Relaxed crystal structures

La2TaRu3 (R-3m), relaxed in r2SCAN+rVV10:
{"group": "R-3m", "cell": {"a": 5.895, "c": 11.835}, "sites": [["La", "6c", 0, 0, 0.3686], ["Ta", "3a", 0, 0, 0], ["Ru", "9d", 0.5, 0, 0.5]]}

KTa5Ru4Se2 (P4/mmm), relaxed in r2SCAN+rVV10:
{"group": "P4/mmm", "cell": {"a": 3.133, "c": 20.968}, "sites": [["K", "1a", 0, 0, 0], ["Se", "2h", 0.5, 0.5, 0.1154], ["Ta", "2g", 0, 0, 0.1881], ["Ru", "2h", 0.5, 0.5, 0.2788], ["Ta", "2g", 0, 0, 0.3462], ["Ru", "2h", 0.5, 0.5, 0.4243], ["Ta", "1b", 0, 0, 0.5]]}

BaTaNiSe3 (Cmcm), relaxed in r2SCAN+rVV10:
{"group": "Cmcm", "cell": {"a": 3.878, "b": 13.923, "c": 9.755}, "sites": [["Ba", "4c", 0, 0.7516, 0.25], ["Ta", "4a", 0, 0, 0], ["Ni", "4c", 0, 0.4698, 0.25], ["Se", "4c", 0, 0.0668, 0.25], ["Se", "8f", 0, 0.3728, 0.0513]]}

KTa3W2Ru4As2 (P4/mmm), relaxed in r2SCAN+rVV10:
{"group": "P4/mmm", "cell": {"a": 3.082, "c": 21.147}, "sites": [["K", "1a", 0, 0, 0], ["As", "2h", 0.5, 0.5, 0.1188], ["W", "2g", 0, 0, 0.1866], ["Ru", "2h", 0.5, 0.5, 0.2727], ["Ta", "2g", 0, 0, 0.3431], ["Ru", "2h", 0.5, 0.5, 0.4192], ["Ta", "1b", 0, 0, 0.5]]}

CsTa4Ru7Ge2As4 (I-4m2), relaxed in r2SCAN+rVV10:
{"group": "I-4m2", "cell": {"a": 4.213, "c": 37.848}, "sites": [["Cs", "2d", 0, 0.5, 0.75], ["Ru", "2a", 0, 0, 0], ["As", "4f", 0, 0.5, 0.0385], ["Ta", "4f", 0, 0.5, 0.9608], ["Ru", "4e", 0, 0, 0.423], ["Ta", "4f", 0, 0.5, 0.1155], ["Ge", "4f", 0, 0.5, 0.8821], ["Ru", "4e", 0, 0, 0.156], ["Ru", "4e", 0, 0, 0.3421], ["As", "4f", 0, 0.5, 0.1922]]}

CsTi2Ta2Ru7Sb6 (I-4m2), relaxed in optB86b-vdW:
{"group": "I-4m2", "cell": {"a": 4.351, "c": 39.335}, "sites": [["Cs", "2d", 0, 0.5, 0.75], ["Ru", "2a", 0, 0, 0], ["Sb", "4f", 0, 0.5, 0.0392], ["Ta", "4f", 0, 0.5, 0.9608], ["Ru", "4e", 0, 0, 0.4227], ["Ti", "4f", 0, 0.5, 0.1167], ["Sb", "4f", 0, 0.5, 0.8832], ["Ru", "4e", 0, 0, 0.1551], ["Ru", "4e", 0, 0, 0.3441], ["Sb", "4f", 0, 0.5, 0.1947]]}

CsTa7Ru8Ge2As4Te2 (R-3m), relaxed in r2SCAN+rVV10:
{"group": "R-3m", "cell": {"a": 4.228, "c": 90.368}, "sites": [["Cs", "3b", 0, 0, 0.5], ["Ta", "3a", 0, 0, 0], ["Ru", "6c", 0, 0, 0.343], ["Ge", "6c", 0, 0, 0.6867], ["Ta", "6c", 0, 0, 0.3714], ["Ru", "6c", 0, 0, 0.7144], ["As", "6c", 0, 0, 0.0569], ["Ta", "6c", 0, 0, 0.7427], ["Ru", "6c", 0, 0, 0.0851], ["As", "6c", 0, 0, 0.4279], ["Ta", "6c", 0, 0, 0.1134], ["Ru", "6c", 0, 0, 0.4554], ["Te", "6c", 0, 0, 0.8014]]}

CsTiTa4Ru4Rh2Sb6 (P-3m1), relaxed in optB86b-vdW:
{"group": "P-3m1", "cell": {"a": 4.348, "c": 23.689}, "sites": [["Cs", "1b", 0, 0, 0.5], ["Ti", "1a", 0, 0, 0], ["Ru", "2d", "1/3", "2/3", 0.0387], ["Sb", "2d", "1/3", "2/3", 0.9216], ["Ta", "2d", "1/3", "2/3", 0.1508], ["Ru", "2d", "1/3", "2/3", 0.8107], ["Sb", "2c", 0, 0, 0.2255], ["Ta", "2d", "1/3", "2/3", 0.6969], ["Rh", "2c", 0, 0, 0.3346], ["Sb", "2d", "1/3", "2/3", 0.3783]]}
